Relaxed structures: C2/m TaTe2(20-1) on Pm-3m Ca3SnO(100)

4 cells of TaTe2(20-1) on 6 of Ca3SnO(100), with [1-32] along [02-1]; the film is strained by +2.0% and −4.3% in the plane and +1.4% along its normal. The learned potential PET-MAD placed the film on the substrate, for up to three pairs of terminations. DFT then relaxed up to 6 Å on each side of the interface, with the rest of the substrate held and the rest of the film rigid, and the same atoms of each slab alone.

The interface (90 Ca, 30 O, 30 Sn, 24 Ta and 48 Te atoms), relaxed in r2SCAN+rVV10:
222
Lattice="-9.6175 4.8088 0 -9.6175 -9.6175 0 0 0 50.4" pbc="T T F"
O -11.965 -7.21 6.622
Ca -12.486 -4.813 6.636
O -11.965 -2.402 6.622
Ca -12.486 -0.004 6.636
Ca -2.869 -0.004 6.636
O -11.965 2.407 6.622
Ca -9.857 -7.213 6.672
Ca -9.857 -2.404 6.672
Ca -9.857 2.404 6.672
Sn -9.627 -4.807 8.75
Sn -9.627 0.001 8.75
Sn -0.009 0.001 8.75
Ca -12.304 -7.214 8.908
Ca -16.57 -2.405 8.854
Ca -12.304 -2.405 8.908
Ca -6.953 -2.405 8.854
Ca -2.686 -2.405 8.908
Ca -6.953 2.404 8.854
Sn -14.443 -4.809 9.085
Sn -4.825 -4.809 9.085
Sn -4.825 0 9.085
Ca -9.623 -7.211 11.187
Ca -9.623 -2.402 11.187
Ca -9.623 2.406 11.187
O -12.005 -7.214 11.339
O -7.233 -7.214 11.262
Ca -16.847 -4.808 11.274
Ca -12.007 -4.808 11.313
Ca -7.229 -4.808 11.274
O -12.005 -2.405 11.339
O -7.233 -2.405 11.262
Ca -12.007 0.001 11.313
Ca -7.229 0.001 11.274
Ca -2.39 0.001 11.313
O -12.005 2.403 11.339
O -7.233 2.403 11.262
Ca -14.428 -2.403 11.402
Ca -4.811 -2.403 11.402
Ca -4.81 2.406 11.402
Ca -12.022 -7.213 13.699
Ca -7.213 -7.213 13.699
Sn -14.426 -4.809 13.699
Sn -9.617 -4.809 13.699
Sn -4.809 -4.809 13.699
Ca -12.022 -2.404 13.699
Ca -7.213 -2.404 13.699
Ca -2.404 -2.404 13.699
Sn -9.617 0 13.699
Sn -4.809 0 13.699
Sn 0 0 13.699
Ca -7.213 2.404 13.699
O -12.022 -7.213 16.104
Ca -9.617 -7.213 16.104
O -7.213 -7.213 16.104
Ca -16.831 -4.809 16.104
Ca -12.022 -4.809 16.104
Ca -7.213 -4.809 16.104
Ca -14.426 -2.404 16.104
O -12.022 -2.404 16.104
Ca -9.617 -2.404 16.104
O -7.213 -2.404 16.104
Ca -4.809 -2.404 16.104
O -2.404 -2.404 16.104
Ca -12.022 0 16.104
Ca -7.213 0 16.104
Ca -2.404 0 16.104
Ca -9.618 2.404 16.104
O -7.213 2.404 16.104
Ca -4.809 2.404 16.104
Ca -12.022 -7.213 18.508
Ca -7.213 -7.213 18.508
Sn -14.426 -4.809 18.508
Sn -9.617 -4.809 18.508
Sn -4.809 -4.809 18.508
Ca -12.022 -2.404 18.508
Ca -7.213 -2.404 18.508
Ca -2.404 -2.404 18.508
Sn -9.617 0 18.508
Sn -4.809 0 18.508
Sn 0 0 18.508
Ca -7.213 2.404 18.508
O -12.022 -7.213 20.912
Ca -9.617 -7.213 20.912
O -7.213 -7.213 20.912
Ca -16.831 -4.809 20.912
Ca -12.022 -4.809 20.912
Ca -7.213 -4.809 20.912
Ca -14.426 -2.404 20.912
O -12.022 -2.404 20.912
Ca -9.617 -2.404 20.912
O -7.213 -2.404 20.912
Ca -4.809 -2.404 20.912
O -2.404 -2.404 20.912
Ca -12.022 0 20.912
Ca -7.213 0 20.912
Ca -2.404 0 20.912
Ca -9.618 2.404 20.912
O -7.213 2.404 20.912
Ca -4.809 2.404 20.912
Ca -12.022 -7.213 23.317
Ca -7.213 -7.213 23.317
Sn -14.426 -4.809 23.317
Sn -9.617 -4.809 23.317
Sn -4.809 -4.809 23.317
Ca -12.022 -2.404 23.317
Ca -7.213 -2.404 23.317
Ca -2.404 -2.404 23.317
Sn -9.617 0 23.317
Sn -4.809 0 23.317
Sn 0 0 23.317
Ca -7.213 2.404 23.317
Ca -9.653 -7.223 25.638
Ca -7.204 -4.826 25.646
O -12.067 -7.215 25.727
Ca -16.822 -4.821 25.733
Ca -12.039 -4.803 25.71
O -16.823 -2.402 25.656
O -12.009 -2.392 25.703
Ca -9.616 -2.404 25.668
O -7.184 -2.425 25.677
Ca -2.448 0.003 25.745
Ca -9.604 2.41 25.713
O -7.214 2.412 25.676
Ca -14.399 -2.395 25.778
Ca -4.788 -2.418 25.785
Ca -11.998 -0.003 25.752
Ca -7.195 0.019 25.774
O -12.024 2.398 25.751
Ca -4.841 2.419 25.861
Sn -9.667 -4.826 27.862
Sn -0.098 0.046 27.921
Ca -7.373 -7.162 28.104
Ca -7.285 -2.595 28.13
Sn -9.595 -0.05 28.066
Ca -11.88 -7.171 28.248
Sn -14.335 -4.697 28.189
Sn -14.306 -0.033 28.192
Ca -11.847 -2.432 28.275
Ca -11.864 2.402 28.284
Sn -4.858 -0.029 28.35
Ca -7.488 2.494 28.507
O -7.326 -7.059 30.275
O -7.279 -2.872 30.312
O -7.104 3.361 30.385
Ca -8.142 -4.987 30.658
Ca -17.723 -4.365 30.72
Ca -14.879 -2.303 30.755
Ca -8.18 -0.991 30.847
Ca -14.751 -6.604 30.906
Ca -5.214 -2.854 30.893
Te -12.644 -1.69 32.786
Te -3.185 0.658 32.836
Te -9.61 -3.238 32.901
Te -9.664 -6.987 32.961
Te -9.643 3.85 33.011
Te -12.598 -5.337 33.134
Te -9.628 0.371 33.145
Te -2.962 -2.904 33.171
Te -6.295 -4.936 33.345
Te -15.934 -3.831 33.475
Te -6.35 -1.292 33.537
Te -6.403 2.21 33.589
Ta -8.858 -5.049 34.822
Ta -8.898 -8.737 34.928
Ta -11.721 -7.444 34.947
Ta -11.597 -3.177 34.898
Ta -14.346 -1.852 34.922
Ta -8.904 -1.544 34.971
Ta -2.033 -0.777 34.96
Ta -11.736 -0.222 34.961
Ta -14.394 -5.627 35.065
Ta -4.806 -3.14 35.058
Ta -4.746 0.542 35.067
Ta -8.871 2.22 35.054
Te -7.293 -6.84 36.348
Te -7.327 -3.309 36.43
Te -16.918 -5.624 36.509
Te -7.338 0.335 36.506
Te -10.693 -5.285 36.68
Te -10.779 1.915 36.809
Te -13.67 -3.66 36.874
Te -10.555 -8.869 37.032
Te -10.594 -1.688 37.042
Te -4.069 -1.284 36.978
Te -13.731 -0.131 36.984
Te -13.667 -7.315 37.061
Te -9.511 -7.144 39.945
Te -6.468 -5.126 39.897
Te -16.086 -3.924 39.897
Te -9.511 -3.538 39.945
Te -6.468 -1.52 39.897
Te -9.511 0.069 39.945
Te -6.468 2.087 39.897
Te -9.511 3.676 39.945
Te -12.835 -5.555 40.428
Te -3.217 -3.15 40.428
Te -12.835 -1.948 40.428
Te -3.217 0.456 40.428
Ta -15.387 -5.708 41.833
Ta -5.77 -3.304 41.833
Ta -15.387 -2.102 41.833
Ta -5.77 0.303 41.833
Ta -11.282 -7.33 41.944
Ta -8.538 -5.323 41.886
Ta -18.155 -4.121 41.886
Ta -11.282 -3.723 41.944
Ta -8.538 -1.717 41.886
Ta -1.664 -1.319 41.944
Ta -11.282 -0.116 41.944
Ta -8.538 1.89 41.886
Te -13.843 -7.48 43.381
Te -13.843 -3.874 43.381
Te -4.226 -1.469 43.381
Te -13.843 -0.267 43.381
Te -7.532 -7.101 43.832
Te -7.532 -3.494 43.832
Te -7.532 0.112 43.832
Te -7.532 3.719 43.832
Te -10.609 -9.113 43.886
Te -10.609 -5.507 43.886
Te -10.609 -1.9 43.886
Te -10.609 1.706 43.886

The strained slab of C2/m TaTe2(20-1) alone (24 Ta and 48 Te atoms), relaxed in r2SCAN+rVV10:
72
Lattice="-9.6175 4.8088 0 -9.6175 -9.6175 0 0 0 24" pbc="T T F"
Te -12.703 -1.728 6.506
Te -3.085 0.676 6.506
Te -9.572 -6.967 6.634
Te -9.528 -3.318 6.597
Te -9.571 0.246 6.634
Te -9.528 3.894 6.597
Te -12.561 -5.335 6.806
Te -2.943 -2.931 6.807
Te -6.287 -4.93 7.096
Te -15.926 -3.731 7.102
Te -6.309 -1.325 7.101
Te -6.287 2.284 7.095
Ta -8.809 -5.114 8.543
Ta -8.808 2.099 8.543
Ta -8.837 -8.75 8.597
Ta -11.636 -7.449 8.612
Ta -11.579 -3.189 8.594
Ta -14.37 -1.872 8.648
Ta -8.836 -1.538 8.597
Ta -1.961 -0.784 8.594
Ta -11.636 -0.237 8.612
Ta -4.753 0.534 8.648
Ta -14.42 -5.492 8.668
Ta -4.803 -3.086 8.667
Te -7.284 -6.88 10.08
Te -16.93 -5.688 10.107
Te -7.313 -3.284 10.108
Te -7.284 0.334 10.08
Te -10.665 -5.292 10.389
Te -10.666 1.921 10.389
Te -13.665 -7.287 10.603
Te -13.628 -3.659 10.575
Te -4.011 -1.254 10.574
Te -13.665 -0.073 10.602
Te -10.543 -8.899 10.684
Te -10.542 -1.686 10.684
Te -9.429 -7.139 13.521
Te -6.386 -5.121 13.473
Te -16.003 -3.919 13.473
Te -9.429 -3.532 13.521
Te -6.386 -1.514 13.473
Te -9.429 0.074 13.521
Te -6.386 2.092 13.473
Te -9.429 3.681 13.521
Te -12.752 -5.549 14.005
Te -12.752 -1.943 14.005
Te -3.135 0.462 14.005
Te -12.752 1.664 14.005
Ta -15.305 -5.703 15.409
Ta -5.687 -3.299 15.409
Ta -15.305 -2.096 15.409
Ta -5.687 0.308 15.409
Ta -11.199 -7.324 15.521
Ta -8.455 -5.318 15.463
Ta -18.072 -4.116 15.463
Ta -11.199 -3.718 15.521
Ta -8.455 -1.711 15.463
Ta -1.582 -1.313 15.521
Ta -11.199 -0.111 15.521
Ta -8.455 1.895 15.463
Te -13.76 -7.475 16.958
Te -13.76 -3.868 16.958
Te -4.143 -1.464 16.958
Te -13.76 -0.262 16.958
Te -7.449 -7.096 17.409
Te -7.449 -3.489 17.409
Te -7.449 0.118 17.409
Te -7.449 3.724 17.409
Te -10.527 -9.108 17.462
Te -10.527 -5.501 17.462
Te -10.527 -1.895 17.462
Te -10.527 1.712 17.462
